Relaxed point defects in Sr4Sb2O (I4/mmm)

Each is one defect in a periodic cell, named by the atoms that it adds and removes. Nearby atoms may have rearranged, and its site needn't be the most stable one. Unless it was free, the lattice is the bulk crystal's, which may come from another functional.

One interstitial H atom (HO8Sb16Sr32, charge +1), loosely relaxed in r2SCAN:
57
Lattice="-9.9608 0 0 0 -9.9608 0 -4.9804 -4.9804 17.3009" pbc="T T T"
Sr -7.475 -9.96 0.047
Sr -2.494 -9.958 0.031
Sr -9.968 -7.476 0.032
Sr -4.987 -7.469 0.039
Sr -7.474 -4.982 0.044
Sr -2.507 -4.981 0.021
Sr -9.967 -2.484 0.034
Sr -4.989 -2.49 0.038
O -4.986 -9.96 0.07
O -9.973 -4.98 0.183
Sb -7.476 -7.468 2.417
Sb -2.497 -7.466 2.396
Sb -7.477 -2.492 2.412
Sb -2.499 -2.489 2.393
Sr -10.002 -4.982 2.787
Sr -9.96 -9.96 2.948
Sr -4.985 -9.958 2.887
Sr -4.985 -4.981 2.964
H -8.64 -4.98 5.17
Sr -7.407 -7.546 5.767
Sr -2.541 -7.541 5.755
Sr -7.407 -2.411 5.774
Sr -2.539 -2.417 5.754
Sb -4.968 -9.965 6.248
Sb -9.938 -9.962 6.254
Sb -10.034 -4.986 6.256
Sb -4.981 -4.982 6.264
O -2.458 -7.45 8.381
O -7.458 -2.494 8.448
O -2.459 -2.511 8.387
O -7.457 -7.468 8.451
Sr -9.941 -12.405 8.646
Sr -12.438 -9.962 8.615
Sr -9.942 -7.518 8.646
Sr -4.963 -7.475 8.628
Sr -4.963 -2.488 8.625
Sr -7.45 -9.961 8.65
Sr -7.432 -4.98 8.654
Sr -2.532 -4.979 8.672
Sb -9.957 -9.963 11.044
Sb -4.959 -9.962 11.028
Sb -9.961 -4.981 10.996
Sb -4.953 -4.979 11.04
Sr -7.461 -7.477 11.648
Sr -12.436 -12.448 11.682
Sr -7.461 -12.449 11.653
Sr -12.433 -7.478 11.677
Sr -4.986 -9.961 14.373
Sr -9.959 -4.979 14.411
Sr -9.964 -9.961 14.465
Sr -4.986 -4.977 14.458
Sb -7.474 -12.452 14.935
Sb -7.472 -7.468 14.938
Sb -12.462 -12.449 14.953
Sb -12.464 -7.474 14.956
O -9.969 -9.96 17.235
O -4.984 -4.98 17.268

One interstitial H atom (HO8Sb16Sr32, charge -1), relaxed in r2SCAN:
57
Lattice="-9.9608 0 0 0 -9.9608 0 -4.9804 -4.9804 17.3009" pbc="T T T"
Sr -7.468 -4.982 0.035
Sb -2.483 -7.561 2.261
Sb -2.481 -2.403 2.26
Sb -7.469 -7.472 2.38
Sb -7.468 -2.492 2.382
Sr -4.971 -9.959 2.933
Sr -9.963 -9.965 2.951
Sr -10.235 -4.983 3.083
Sr -4.701 -4.98 3.071
H -2.493 -4.982 4.321
Sr -2.492 -7.192 5.567
Sr -2.494 -2.769 5.567
Sr -7.468 -7.462 5.696
Sr -7.475 -2.495 5.703
Sb -9.965 -9.958 6.266
Sb -4.982 -9.959 6.263
Sb -9.877 -4.977 6.38
Sb -5.069 -4.981 6.38
Sr -2.49 -9.962 8.604
Sr -9.967 -12.443 8.698
Sr -4.973 -12.444 8.696
Sr -7.47 -9.96 8.688
Sr -9.968 -7.479 8.699
Sr -4.973 -7.479 8.698
O -7.47 -12.44 8.836
O -7.47 -7.481 8.846
Sr -12.449 -4.981 8.776
Sr -7.471 -4.981 8.762
O -12.452 -12.455 8.886
O -12.452 -7.468 8.889
Sb -9.964 -9.959 11.043
Sb -4.976 -9.96 11.038
Sb -9.96 -4.978 11.064
Sb -4.98 -4.978 11.062
Sr -12.449 -12.42 11.539
Sr -7.47 -12.431 11.546
Sr -12.448 -7.501 11.538
Sr -7.47 -7.49 11.543
Sr -9.99 -9.961 14.41
Sr -4.948 -9.961 14.413
Sr -9.979 -4.98 14.398
Sr -4.96 -4.982 14.404
Sb -7.47 -12.453 14.88
Sb -12.448 -12.448 14.901
Sb -12.446 -7.476 14.903
Sb -7.472 -7.472 14.882
O -9.953 -9.961 17.075
O -4.981 -9.961 17.057
O -9.969 -4.981 17.125
O -4.968 -4.981 17.09
Sr -9.968 -12.444 17.246
Sr -4.969 -12.445 17.239
Sr -7.466 -9.962 17.162
Sr -9.968 -7.478 17.248
Sr -4.968 -7.478 17.239
Sr -7.467 -4.98 17.178
Sr -12.449 -4.98 17.256

One interstitial H atom (HO8Sb16Sr32, charge -3), relaxed in r2SCAN:
57
Lattice="-9.9608 0 0 0 -9.9608 0 -4.9804 -4.9804 17.3009" pbc="T T T"
Sr -7.469 -4.982 0.027
Sb -2.51 -7.57 2.233
Sb -2.45 -2.398 2.231
Sb -7.456 -7.469 2.341
Sb -7.48 -2.503 2.341
Sr -4.925 -10.04 3.004
Sr -10.01 -9.886 3.02
Sr -10.204 -5.045 3.119
Sr -4.732 -4.921 3.116
H -2.494 -4.984 4.321
Sr -2.431 -7.223 5.524
Sr -2.556 -2.737 5.523
Sr -7.549 -7.416 5.635
Sr -7.394 -2.539 5.628
Sb -9.974 -9.968 6.305
Sb -4.977 -9.945 6.302
Sb -5.08 -5.005 6.408
Sb -9.871 -4.947 6.413
Sr -2.49 -9.963 8.617
Sr -9.959 -12.44 8.691
Sr -4.977 -12.447 8.706
Sr -7.47 -9.96 8.667
Sr -9.963 -7.477 8.709
Sr -4.979 -7.479 8.686
Sr -12.45 -4.98 8.76
Sr -7.469 -4.981 8.767
O -12.455 -12.452 8.944
O -7.462 -12.435 8.944
O -12.448 -7.47 8.942
O -7.478 -7.484 8.938
Sb -9.964 -9.958 11.06
Sb -4.97 -9.962 11.052
Sb -9.965 -4.981 11.085
Sb -4.972 -4.98 11.085
Sr -12.441 -12.425 11.527
Sr -7.472 -12.426 11.532
Sr -12.453 -7.494 11.528
Sr -7.463 -7.491 11.531
Sr -9.984 -9.967 14.418
Sr -4.955 -9.954 14.418
Sr -9.983 -4.977 14.415
Sr -4.957 -4.986 14.415
Sb -12.451 -12.444 14.89
Sb -7.47 -12.446 14.857
Sb -12.447 -7.48 14.887
Sb -7.472 -7.477 14.859
O -9.957 -9.959 17.014
O -4.979 -9.966 16.999
O -9.973 -4.99 17.017
O -4.963 -4.974 16.994
Sr -4.974 -12.45 17.232
Sr -7.467 -9.96 17.184
Sr -9.966 -7.475 17.238
Sr -4.968 -7.47 17.25
Sr -7.468 -4.98 17.174
Sr -9.967 -12.451 17.257
Sr -12.449 -4.981 17.275

One interstitial H atom (HO8Sb16Sr32, charge -2, atomic moments summing to 0.2 μB), relaxed in r2SCAN:
57
Lattice="-9.9608 0 0 0 -9.9608 0 -4.9804 -4.9804 17.3009" pbc="T T T"
Sr -7.469 -4.982 0.023
Sb -2.51 -7.568 2.244
Sb -2.465 -2.399 2.244
Sb -7.454 -7.47 2.353
Sb -7.479 -2.495 2.354
Sr -4.947 -10.011 2.984
Sr -9.987 -9.911 2.99
Sr -10.222 -5.03 3.105
Sr -4.715 -4.941 3.104
H -2.492 -4.983 4.321
Sr -2.445 -7.208 5.54
Sr -2.534 -2.753 5.541
Sr -7.524 -7.438 5.657
Sr -7.424 -2.517 5.658
Sb -9.965 -9.972 6.293
Sb -4.979 -9.948 6.292
Sb -9.868 -4.953 6.401
Sb -5.075 -4.998 6.398
Sr -2.489 -9.962 8.618
Sr -9.961 -12.441 8.707
Sr -4.977 -12.445 8.718
Sr -7.47 -9.959 8.689
Sr -9.963 -7.476 8.718
Sr -4.977 -7.48 8.705
Sr -12.449 -4.979 8.776
Sr -7.469 -4.98 8.777
O -12.453 -12.452 8.934
O -7.465 -12.437 8.925
O -12.447 -7.468 8.933
O -7.474 -7.481 8.921
Sb -4.973 -9.96 11.048
Sb -9.965 -9.959 11.05
Sb -9.964 -4.979 11.077
Sb -4.973 -4.979 11.076
Sr -12.445 -12.422 11.534
Sr -7.469 -12.431 11.539
Sr -12.45 -7.497 11.534
Sr -7.466 -7.488 11.536
Sr -9.989 -9.964 14.413
Sr -4.952 -9.959 14.414
Sr -9.981 -4.98 14.409
Sr -4.961 -4.983 14.409
Sb -12.451 -12.449 14.893
Sb -7.47 -12.447 14.865
Sb -12.451 -7.477 14.893
Sb -7.471 -7.478 14.865
O -9.957 -9.96 17.014
O -4.98 -9.965 17.013
O -9.971 -4.987 17.026
O -4.967 -4.978 17.021
Sr -9.969 -12.45 17.235
Sr -4.973 -12.449 17.223
Sr -7.468 -9.962 17.166
Sr -9.966 -7.475 17.224
Sr -4.969 -7.473 17.236
Sr -7.47 -4.981 17.166
Sr -12.449 -4.981 17.252

One interstitial H atom (HO8Sb16Sr32, atomic moments summing to 0.4 μB), relaxed in r2SCAN:
57
Lattice="-9.9608 0 0 0 -9.9608 0 -4.9804 -4.9804 17.3009" pbc="T T T"
Sr -9.962 -7.472 0.018
O -9.954 -4.98 0.039
Sr -2.489 -4.98 0.042
Sr -9.963 -2.488 0.016
Sb -7.446 -7.511 2.373
Sb -2.507 -7.481 2.409
Sb -7.447 -2.452 2.371
Sb -2.507 -2.478 2.408
Sr -9.88 -4.98 2.932
Sr -9.958 -9.96 2.999
Sr -4.988 -9.962 3.039
Sr -5.037 -4.981 3.048
H -8.283 -4.969 4.875
Sr -2.515 -7.482 5.813
Sr -7.488 -7.372 5.759
Sr -7.488 -2.584 5.76
Sr -2.518 -2.475 5.809
Sb -9.965 -9.965 6.287
Sb -5.003 -9.963 6.297
Sb -10.014 -4.984 6.306
Sb -4.965 -4.982 6.323
O -7.482 -7.462 8.545
O -2.495 -7.468 8.483
O -7.483 -2.502 8.546
O -2.496 -2.494 8.488
Sr -7.482 -9.962 8.612
Sr -2.497 -9.961 8.649
Sr -4.995 -7.484 8.65
Sr -9.968 -12.446 8.657
Sr -4.994 -12.44 8.651
Sr -9.967 -7.478 8.658
Sr -7.463 -4.981 8.712
Sr -2.538 -4.98 8.709
Sb -9.968 -9.961 11.042
Sb -4.984 -9.961 11.042
Sb -9.974 -4.981 11.042
Sb -4.985 -4.981 11.066
Sr -7.477 -12.435 11.642
Sr -7.477 -7.491 11.641
Sr -12.454 -12.442 11.67
Sr -12.455 -7.481 11.672
Sr -4.994 -9.961 14.419
Sr -9.948 -9.961 14.479
Sr -9.954 -4.98 14.465
Sr -4.991 -4.98 14.474
Sb -12.468 -12.436 14.929
Sb -7.452 -12.433 14.93
Sb -12.469 -7.487 14.932
Sb -7.454 -7.486 14.928
O -9.956 -4.98 17.043
O -9.959 -9.96 17.103
O -4.984 -4.98 17.129
Sr -9.955 -12.452 17.286
Sr -12.444 -9.961 17.29
Sr -9.955 -7.468 17.285
Sr -12.446 -4.98 17.271
Sr -7.472 -4.979 17.296
